Relaxed structures: CsMgAgTe2

In CsMgAgTe2, every Cs atom was replaced by K or Rb. Each began in the structure of CsMgAgTe2, and the atoms and the lattice relaxed within its symmetry.

CsMgAgTe2 (I-4m2), relaxed in PBEsol (VASP):
{"group": "I-4m2", "cell": {"a": 4.53, "c": 15.672}, "sites": [["Ag", "2c", 0, 0.5, 0.25], ["Cs", "2a", 0, 0, 0], ["Mg", "2d", 0, 0.5, 0.75], ["Te", "4e", 0, 0, 0.3593]]}

CsMgAgTe2 (I-4m2), relaxed in LDA (GPAW):
{"group": "I-4m2", "cell": {"a": 4.458, "c": 15.368}, "sites": [["Ag", "2c", 0, 0.5, 0.25], ["Cs", "2a", 0, 0, 0], ["Mg", "2d", 0, 0.5, 0.75], ["Te", "4e", 0, 0, 0.3606]]}

CsMgAgTe2 (I-4m2), relaxed in r2SCAN+D4 (VASP):
{"group": "I-4m2", "cell": {"a": 4.578, "c": 15.901}, "sites": [["Ag", "2c", 0, 0.5, 0.25], ["Cs", "2a", 0, 0, 0], ["Mg", "2d", 0, 0.5, 0.75], ["Te", "4e", 0, 0, 0.3572]]}

KMgAgTe2 (I-4m2), relaxed in PBEsol (VASP):
{"group": "I-4m2", "cell": {"a": 4.437, "c": 15.121}, "sites": [["Ag", "2c", 0, 0.5, 0.25], ["K", "2a", 0, 0, 0], ["Mg", "2d", 0, 0.5, 0.75], ["Te", "4e", 0, 0, 0.3669]]}

KMgAgTe2 (I-4m2), relaxed in r2SCAN+D4 (VASP):
{"group": "I-4m2", "cell": {"a": 4.468, "c": 15.264}, "sites": [["Ag", "2c", 0, 0.5, 0.25], ["K", "2a", 0, 0, 0], ["Mg", "2d", 0, 0.5, 0.75], ["Te", "4e", 0, 0, 0.3657]]}

RbMgAgTe2 (I-4m2), relaxed in LDA (GPAW):
{"group": "I-4m2", "cell": {"a": 4.404, "c": 15.031}, "sites": [["Ag", "2c", 0, 0.5, 0.25], ["Mg", "2d", 0, 0.5, 0.75], ["Rb", "2a", 0, 0, 0], ["Te", "4e", 0, 0, 0.3653]]}

RbMgAgTe2 (I-4m2), relaxed in r2SCAN+D4 (VASP):
{"group": "I-4m2", "cell": {"a": 4.519, "c": 15.498}, "sites": [["Ag", "2c", 0, 0.5, 0.25], ["Mg", "2d", 0, 0.5, 0.75], ["Rb", "2a", 0, 0, 0], ["Te", "4e", 0, 0, 0.3621]]}

RbMgAgTe2 (I-4m2), held on the lattice of CsMgAgTe2, relaxed in r2SCAN (VASP):
{"group": "I-4m2", "cell": {"a": 4.605, "c": 16.014}, "sites": [["Ag", "2c", 0, 0.5, 0.25], ["Mg", "2d", 0, 0.5, 0.75], ["Rb", "2a", 0, 0, 0], ["Te", "4e", 0, 0, 0.3575]]}

RbMgAgTe2 (I-4m2), held on the lattice of CsMgAgTe2, relaxed in PBEsol (VASP):
{"group": "I-4m2", "cell": {"a": 4.53, "c": 15.672}, "sites": [["Ag", "2c", 0, 0.5, 0.25], ["Mg", "2d", 0, 0.5, 0.75], ["Rb", "2a", 0, 0, 0], ["Te", "4e", 0, 0, 0.3606]]}

RbMgAgTe2 (I-4m2), held on the lattice of CsMgAgTe2, relaxed in r2SCAN+D4 (VASP):
{"group": "I-4m2", "cell": {"a": 4.578, "c": 15.901}, "sites": [["Ag", "2c", 0, 0.5, 0.25], ["Mg", "2d", 0, 0.5, 0.75], ["Rb", "2a", 0, 0, 0], ["Te", "4e", 0, 0, 0.3588]]}
